Relaxed structures from a DFT study of Si2Cl6 adsorbed on Si-terminated IrSi(011) (axes b < a < c)

They can include metastable forms and reference structures, such as a clean host or a free molecule. Learned potentials proposed many of the starting structures, and made any amorphous part.

A slab (Cl6Ir48Si50), relaxed in rev-vdW-DF2 with the first 48 atoms held:
104
Lattice="13.176 0 0 -5.5698 11.9409 0 0 0 27.5" pbc="T T F"
Si 6.923 2.416 6
Si -0.296 2.818 6
Si 2.237 5.401 6
Si 8.194 5.803 6
Si -2.449 8.386 6
Si 3.507 8.788 6
Si 6.04 11.371 6
Si -1.179 11.774 6
Ir 0.398 0.6 6.788
Ir 4.62 2.107 6.788
Ir 8.888 3.585 6.788
Ir -0.066 5.092 6.788
Ir 4.201 6.571 6.788
Ir 8.423 8.078 6.788
Ir -0.485 9.556 6.788
Ir 3.737 11.063 6.788
Ir 6.696 0.194 7.05
Ir 10.963 1.672 7.05
Ir 2.009 3.179 7.05
Ir 6.277 4.657 7.05
Ir -2.677 6.164 7.05
Ir 1.59 7.643 7.05
Ir 5.812 9.15 7.05
Ir -3.096 10.628 7.05
Si 2.703 0.961 7.837
Si 8.66 1.364 7.837
Si 11.193 3.947 7.837
Si 3.973 4.349 7.837
Si 6.506 6.932 7.837
Si -0.713 7.334 7.837
Si 1.82 9.917 7.837
Si 7.777 10.319 7.837
Si 12.434 0.724 8.916
Si 5.215 1.126 8.916
Si 7.747 3.709 8.916
Si 0.528 4.111 8.916
Si 3.061 6.694 8.916
Si 9.018 7.096 8.916
Si -1.625 9.68 8.916
Si 4.331 10.082 8.916
Ir 10.131 0.415 9.704
Ir 1.222 1.894 9.704
Ir 5.444 3.401 9.704
Ir 9.712 4.879 9.704
Ir 0.758 6.386 9.704
Ir 5.025 7.864 9.704
Ir -3.929 9.371 9.704
Ir 0.339 10.849 9.704
Ir 7.526 1.505 9.911
Ir -1.376 2.977 9.912
Ir 2.839 4.489 9.912
Ir 7.113 5.964 9.913
Ir -1.849 7.475 9.91
Ir 2.428 8.949 9.91
Ir 6.642 10.461 9.912
Ir -2.26 11.934 9.912
Si 3.515 2.274 10.75
Si -1.171 5.258 10.747
Si 7.317 8.246 10.748
Si 0.134 8.624 10.741
Si 9.507 2.654 10.751
Si 4.819 5.64 10.752
Si 2.634 11.229 10.75
Si -4.553 11.61 10.751
Si 0.125 2.165 11.884
Si 6.156 2.522 11.882
Si 8.612 5.15 11.883
Si 1.471 5.503 11.882
Si 3.927 8.136 11.882
Si -3.223 8.493 11.882
Si -0.762 11.127 11.881
Si 5.272 11.48 11.885
Ir 6.866 0.31 12.595
Ir 10.997 1.875 12.603
Ir 2.179 3.294 12.6
Ir 6.309 4.86 12.603
Ir -2.51 6.279 12.593
Ir 1.619 7.845 12.591
Ir 5.981 9.266 12.598
Ir -3.064 10.829 12.602
Ir 4.215 1.369 12.817
Ir 8.39 2.909 12.816
Ir -0.47 4.356 12.813
Ir 3.704 5.894 12.818
Ir 8.018 7.34 12.814
Ir -0.987 8.877 12.803
Ir 3.333 10.326 12.818
Ir 7.507 11.864 12.817
Si 9.114 0.671 13.421
Si 1.88 1.081 13.423
Si 4.434 3.651 13.417
Si 10.369 4.069 13.421
Si -0.26 6.641 13.406
Si 5.686 7.053 13.419
Si 8.232 9.624 13.421
Si 0.993 10.035 13.396
Cl 3.839 9.105 16.132
Cl 2.403 5.559 16.185
Cl 0.752 10.304 16.601
Cl -0.645 6.824 16.705
Si 2.179 9.005 17.326
Si 1.301 6.806 17.374
Cl 2.669 9.591 19.224
Cl 1.32 6.108 19.297

A slab (Cl6Ir48Si50), relaxed in rev-vdW-DF2 with the first 48 atoms held:
104
Lattice="13.176 0 0 -5.5698 11.9409 0 0 0 27.5" pbc="T T F"
Si 6.923 2.416 6
Si -0.296 2.818 6
Si 2.237 5.401 6
Si 8.194 5.803 6
Si -2.449 8.386 6
Si 3.507 8.788 6
Si 6.04 11.371 6
Si -1.179 11.774 6
Ir 0.398 0.6 6.788
Ir 4.62 2.107 6.788
Ir 8.888 3.585 6.788
Ir -0.066 5.092 6.788
Ir 4.201 6.571 6.788
Ir 8.423 8.078 6.788
Ir -0.485 9.556 6.788
Ir 3.737 11.063 6.788
Ir 6.696 0.194 7.05
Ir 10.963 1.672 7.05
Ir 2.009 3.179 7.05
Ir 6.277 4.657 7.05
Ir -2.677 6.164 7.05
Ir 1.59 7.643 7.05
Ir 5.812 9.15 7.05
Ir -3.096 10.628 7.05
Si 2.703 0.961 7.837
Si 8.66 1.364 7.837
Si 11.193 3.947 7.837
Si 3.973 4.349 7.837
Si 6.506 6.932 7.837
Si -0.713 7.334 7.837
Si 1.82 9.917 7.837
Si 7.777 10.319 7.837
Si 12.434 0.724 8.916
Si 5.215 1.126 8.916
Si 7.747 3.709 8.916
Si 0.528 4.111 8.916
Si 3.061 6.694 8.916
Si 9.018 7.096 8.916
Si -1.625 9.68 8.916
Si 4.331 10.082 8.916
Ir 10.131 0.415 9.704
Ir 1.222 1.894 9.704
Ir 5.444 3.401 9.704
Ir 9.712 4.879 9.704
Ir 0.758 6.386 9.704
Ir 5.025 7.864 9.704
Ir -3.929 9.371 9.704
Ir 0.339 10.849 9.704
Ir 7.525 1.503 9.913
Ir -1.376 2.979 9.914
Ir 2.837 4.489 9.911
Ir 7.116 5.965 9.911
Ir -1.847 7.476 9.912
Ir 2.427 8.948 9.913
Ir 6.643 10.462 9.911
Ir -2.259 11.933 9.913
Si 3.515 2.273 10.746
Si -1.172 5.26 10.749
Si 4.82 5.639 10.739
Si 7.319 8.246 10.748
Si 9.506 2.654 10.753
Si 0.134 8.624 10.751
Si 2.632 11.229 10.751
Si -4.553 11.609 10.751
Si 0.121 2.163 11.884
Si 6.159 2.516 11.88
Si 8.615 5.149 11.883
Si 1.462 5.507 11.882
Si 3.925 8.142 11.882
Si -3.217 8.494 11.884
Si -0.757 11.119 11.884
Si 5.271 11.478 11.883
Ir 6.865 0.308 12.603
Ir 10.995 1.873 12.606
Ir 2.176 3.292 12.59
Ir 6.305 4.859 12.587
Ir -2.508 6.281 12.599
Ir 1.623 7.843 12.602
Ir 5.983 9.267 12.595
Ir -3.063 10.829 12.602
Ir 4.215 1.367 12.813
Ir 8.391 2.907 12.819
Ir -0.471 4.354 12.815
Ir 3.701 5.891 12.8
Ir 8.02 7.338 12.814
Ir -0.982 8.877 12.817
Ir 3.332 10.324 12.819
Ir 7.507 11.862 12.816
Si 9.119 0.665 13.421
Si 1.879 1.082 13.42
Si 4.428 3.652 13.396
Si 10.372 4.067 13.418
Si -0.257 6.638 13.423
Si 5.683 7.049 13.394
Si 8.231 9.623 13.421
Si 0.997 10.036 13.424
Cl 6.785 2.738 16.168
Cl 8.425 5.665 16.215
Cl 5.147 7.498 16.545
Cl 3.48 4.6 16.587
Si 7.072 4.484 17.201
Si 5.021 5.648 17.443
Cl 7.801 4.037 19.062
Cl 4.608 5.927 19.427

A slab (Cl6Ir48Si50), relaxed in rev-vdW-DF2 with the first 48 atoms held:
104
Lattice="13.176 0 0 -5.5698 11.9409 0 0 0 27.5" pbc="T T F"
Si 6.923 2.416 6
Si -0.296 2.818 6
Si 2.237 5.401 6
Si 8.194 5.803 6
Si -2.449 8.386 6
Si 3.507 8.788 6
Si 6.04 11.371 6
Si -1.179 11.774 6
Ir 0.398 0.6 6.788
Ir 4.62 2.107 6.788
Ir 8.888 3.585 6.788
Ir -0.066 5.092 6.788
Ir 4.201 6.571 6.788
Ir 8.423 8.078 6.788
Ir -0.485 9.556 6.788
Ir 3.737 11.063 6.788
Ir 6.696 0.194 7.05
Ir 10.963 1.672 7.05
Ir 2.009 3.179 7.05
Ir 6.277 4.657 7.05
Ir -2.677 6.164 7.05
Ir 1.59 7.643 7.05
Ir 5.812 9.15 7.05
Ir -3.096 10.628 7.05
Si 2.703 0.961 7.837
Si 8.66 1.364 7.837
Si 11.193 3.947 7.837
Si 3.973 4.349 7.837
Si 6.506 6.932 7.837
Si -0.713 7.334 7.837
Si 1.82 9.917 7.837
Si 7.777 10.319 7.837
Si 12.434 0.724 8.916
Si 5.215 1.126 8.916
Si 7.747 3.709 8.916
Si 0.528 4.111 8.916
Si 3.061 6.694 8.916
Si 9.018 7.096 8.916
Si -1.625 9.68 8.916
Si 4.331 10.082 8.916
Ir 10.131 0.415 9.704
Ir 1.222 1.894 9.704
Ir 5.444 3.401 9.704
Ir 9.712 4.879 9.704
Ir 0.758 6.386 9.704
Ir 5.025 7.864 9.704
Ir -3.929 9.371 9.704
Ir 0.339 10.849 9.704
Ir 7.526 1.505 9.913
Ir -1.375 2.979 9.913
Ir 2.838 4.49 9.912
Ir 7.115 5.964 9.912
Ir -1.847 7.476 9.913
Ir 2.427 8.949 9.913
Ir 6.643 10.463 9.909
Ir -2.257 11.935 9.91
Si 9.508 2.654 10.75
Si -1.171 5.26 10.75
Si 4.819 5.638 10.747
Si 7.319 8.244 10.744
Si -4.551 11.611 10.745
Si 3.514 2.275 10.752
Si 0.134 8.625 10.752
Si 2.63 11.231 10.751
Si 0.127 2.17 11.884
Si 6.154 2.52 11.884
Si 8.615 5.149 11.883
Si 1.468 5.508 11.884
Si 3.921 8.137 11.883
Si -3.214 8.491 11.884
Si -0.758 11.123 11.884
Si 5.266 11.479 11.882
Ir 6.864 0.31 12.603
Ir 10.997 1.874 12.6
Ir 2.179 3.296 12.604
Ir 6.308 4.858 12.593
Ir -2.509 6.279 12.599
Ir 1.622 7.845 12.605
Ir 5.98 9.265 12.582
Ir -3.065 10.832 12.592
Ir 4.216 1.37 12.817
Ir 8.39 2.906 12.815
Ir -0.471 4.356 12.816
Ir 3.704 5.893 12.814
Ir 8.018 7.339 12.815
Ir -0.983 8.879 12.818
Ir 3.331 10.325 12.817
Ir 7.503 11.864 12.807
Si 9.117 0.669 13.423
Si 1.878 1.079 13.419
Si 4.431 3.654 13.424
Si 10.371 4.065 13.419
Si -0.256 6.639 13.421
Si 5.683 7.053 13.402
Si 8.226 9.628 13.4
Si 0.996 10.039 13.424
Cl 8.036 5.243 16.22
Cl -2.773 8.198 16.25
Cl 5.457 7.317 16.668
Cl 7.8 10.245 16.686
Si 7.293 6.738 17.401
Si 8.771 8.587 17.419
Cl 7.032 6.043 19.308
Cl -3.804 8.974 19.337

A slab (Cl6Ir48Si50), relaxed in rev-vdW-DF2 with the first 48 atoms held:
104
Lattice="13.176 0 0 -5.5698 11.9409 0 0 0 27.5" pbc="T T F"
Si 6.923 2.416 6
Si -0.296 2.818 6
Si 2.237 5.401 6
Si 8.194 5.803 6
Si -2.449 8.386 6
Si 3.507 8.788 6
Si 6.04 11.371 6
Si -1.179 11.774 6
Ir 0.398 0.6 6.788
Ir 4.62 2.107 6.788
Ir 8.888 3.585 6.788
Ir -0.066 5.092 6.788
Ir 4.201 6.571 6.788
Ir 8.423 8.078 6.788
Ir -0.485 9.556 6.788
Ir 3.737 11.063 6.788
Ir 6.696 0.194 7.05
Ir 10.963 1.672 7.05
Ir 2.009 3.179 7.05
Ir 6.277 4.657 7.05
Ir -2.677 6.164 7.05
Ir 1.59 7.643 7.05
Ir 5.812 9.15 7.05
Ir -3.096 10.628 7.05
Si 2.703 0.961 7.837
Si 8.66 1.364 7.837
Si 11.193 3.947 7.837
Si 3.973 4.349 7.837
Si 6.506 6.932 7.837
Si -0.713 7.334 7.837
Si 1.82 9.917 7.837
Si 7.777 10.319 7.837
Si 12.434 0.724 8.916
Si 5.215 1.126 8.916
Si 7.747 3.709 8.916
Si 0.528 4.111 8.916
Si 3.061 6.694 8.916
Si 9.018 7.096 8.916
Si -1.625 9.68 8.916
Si 4.331 10.082 8.916
Ir 10.131 0.415 9.704
Ir 1.222 1.894 9.704
Ir 5.444 3.401 9.704
Ir 9.712 4.879 9.704
Ir 0.758 6.386 9.704
Ir 5.025 7.864 9.704
Ir -3.929 9.371 9.704
Ir 0.339 10.849 9.704
Ir 7.526 1.505 9.912
Ir -1.375 2.979 9.913
Ir 2.839 4.491 9.912
Ir 7.113 5.962 9.906
Ir -1.846 7.477 9.911
Ir 2.427 8.949 9.913
Ir 6.644 10.46 9.914
Ir -2.258 11.935 9.914
Si -1.17 5.261 10.749
Si 4.819 5.642 10.746
Si 3.515 2.276 10.752
Si 9.505 2.656 10.753
Si 7.321 8.242 10.755
Si 0.134 8.626 10.753
Si 2.634 11.23 10.75
Si -4.552 11.611 10.752
Si 0.129 2.174 11.883
Si 6.159 2.527 11.882
Si 8.618 5.163 11.881
Si 1.47 5.515 11.884
Si 3.931 8.146 11.882
Si -3.213 8.502 11.883
Si -0.755 11.129 11.884
Si 5.277 11.482 11.883
Ir 6.87 0.317 12.598
Ir 10.999 1.881 12.602
Ir 2.182 3.303 12.603
Ir 6.313 4.87 12.588
Ir -2.501 6.288 12.593
Ir 1.627 7.852 12.604
Ir 5.985 9.272 12.607
Ir -3.058 10.839 12.606
Ir 4.222 1.379 12.821
Ir 8.393 2.919 12.822
Ir -0.466 4.362 12.819
Ir 3.707 5.9 12.814
Ir 8.025 7.351 12.825
Ir -0.979 8.886 12.82
Ir 3.336 10.332 12.819
Ir 7.51 11.873 12.818
Si 9.124 0.674 13.415
Si 1.884 1.091 13.421
Si 4.433 3.665 13.416
Si 10.378 4.074 13.416
Si -0.252 6.647 13.422
Si 5.683 7.059 13.414
Si 8.235 9.64 13.419
Si 1.001 10.046 13.423
Cl 8.905 6.659 16.014
Cl 6.877 2.539 16.075
Cl 5.701 6.227 16.893
Cl 9.99 3.124 17.132
Si 7.65 5.827 17.407
Si 8.004 3.503 17.488
Cl 8.046 6.638 19.244
Cl 7.492 2.808 19.344

A slab (Cl6Ir48Si50), relaxed in rev-vdW-DF2 with the first 48 atoms held:
104
Lattice="13.176 0 0 -5.5698 11.9409 0 0 0 27.5" pbc="T T F"
Si 6.923 2.416 6
Si -0.296 2.818 6
Si 2.237 5.401 6
Si 8.194 5.803 6
Si -2.449 8.386 6
Si 3.507 8.788 6
Si 6.04 11.371 6
Si -1.179 11.774 6
Ir 0.398 0.6 6.788
Ir 4.62 2.107 6.788
Ir 8.888 3.585 6.788
Ir -0.066 5.092 6.788
Ir 4.201 6.571 6.788
Ir 8.423 8.078 6.788
Ir -0.485 9.556 6.788
Ir 3.737 11.063 6.788
Ir 6.696 0.194 7.05
Ir 10.963 1.672 7.05
Ir 2.009 3.179 7.05
Ir 6.277 4.657 7.05
Ir -2.677 6.164 7.05
Ir 1.59 7.643 7.05
Ir 5.812 9.15 7.05
Ir -3.096 10.628 7.05
Si 2.703 0.961 7.837
Si 8.66 1.364 7.837
Si 11.193 3.947 7.837
Si 3.973 4.349 7.837
Si 6.506 6.932 7.837
Si -0.713 7.334 7.837
Si 1.82 9.917 7.837
Si 7.777 10.319 7.837
Si 12.434 0.724 8.916
Si 5.215 1.126 8.916
Si 7.747 3.709 8.916
Si 0.528 4.111 8.916
Si 3.061 6.694 8.916
Si 9.018 7.096 8.916
Si -1.625 9.68 8.916
Si 4.331 10.082 8.916
Ir 10.131 0.415 9.704
Ir 1.222 1.894 9.704
Ir 5.444 3.401 9.704
Ir 9.712 4.879 9.704
Ir 0.758 6.386 9.704
Ir 5.025 7.864 9.704
Ir -3.929 9.371 9.704
Ir 0.339 10.849 9.704
Ir 7.524 1.504 9.911
Ir -1.374 2.98 9.911
Ir 2.839 4.491 9.911
Ir 7.114 5.963 9.912
Ir -1.847 7.476 9.911
Ir 2.428 8.948 9.913
Ir 6.641 10.458 9.912
Ir -2.259 11.934 9.914
Si 3.516 2.275 10.749
Si 9.507 2.654 10.74
Si -1.17 5.261 10.75
Si 2.632 11.229 10.748
Si 4.82 5.639 10.751
Si 7.319 8.244 10.75
Si 0.134 8.624 10.752
Si -4.554 11.609 10.753
Si 0.126 2.166 11.883
Si 6.152 2.523 11.882
Si 8.614 5.157 11.883
Si 1.47 5.51 11.884
Si 3.93 8.136 11.884
Si -3.215 8.493 11.883
Si -0.759 11.12 11.884
Si 5.277 11.473 11.88
Ir 6.865 0.309 12.594
Ir 10.994 1.875 12.59
Ir 2.181 3.297 12.597
Ir 6.311 4.86 12.602
Ir -2.504 6.282 12.598
Ir 1.626 7.845 12.604
Ir 5.984 9.265 12.601
Ir -3.062 10.83 12.606
Ir 4.218 1.371 12.816
Ir 8.389 2.907 12.802
Ir -0.468 4.354 12.816
Ir 3.706 5.894 12.818
Ir 8.02 7.339 12.818
Ir -0.981 8.878 12.817
Ir 3.335 10.325 12.816
Ir 7.51 11.865 12.82
Si 9.117 0.669 13.402
Si 1.887 1.083 13.414
Si 4.431 3.655 13.422
Si 10.371 4.064 13.397
Si -0.256 6.639 13.422
Si 5.685 7.053 13.423
Si 8.239 9.621 13.418
Si 0.998 10.039 13.421
Cl 6.121 11.67 16.128
Cl 0.102 2.687 16.194
Cl 9.958 4.429 16.567
Cl 8.36 1.491 16.672
Si 11.967 1.463 17.185
Si 9.9 2.582 17.478
Cl -0.432 1.001 19.022
Cl 9.539 2.865 19.472
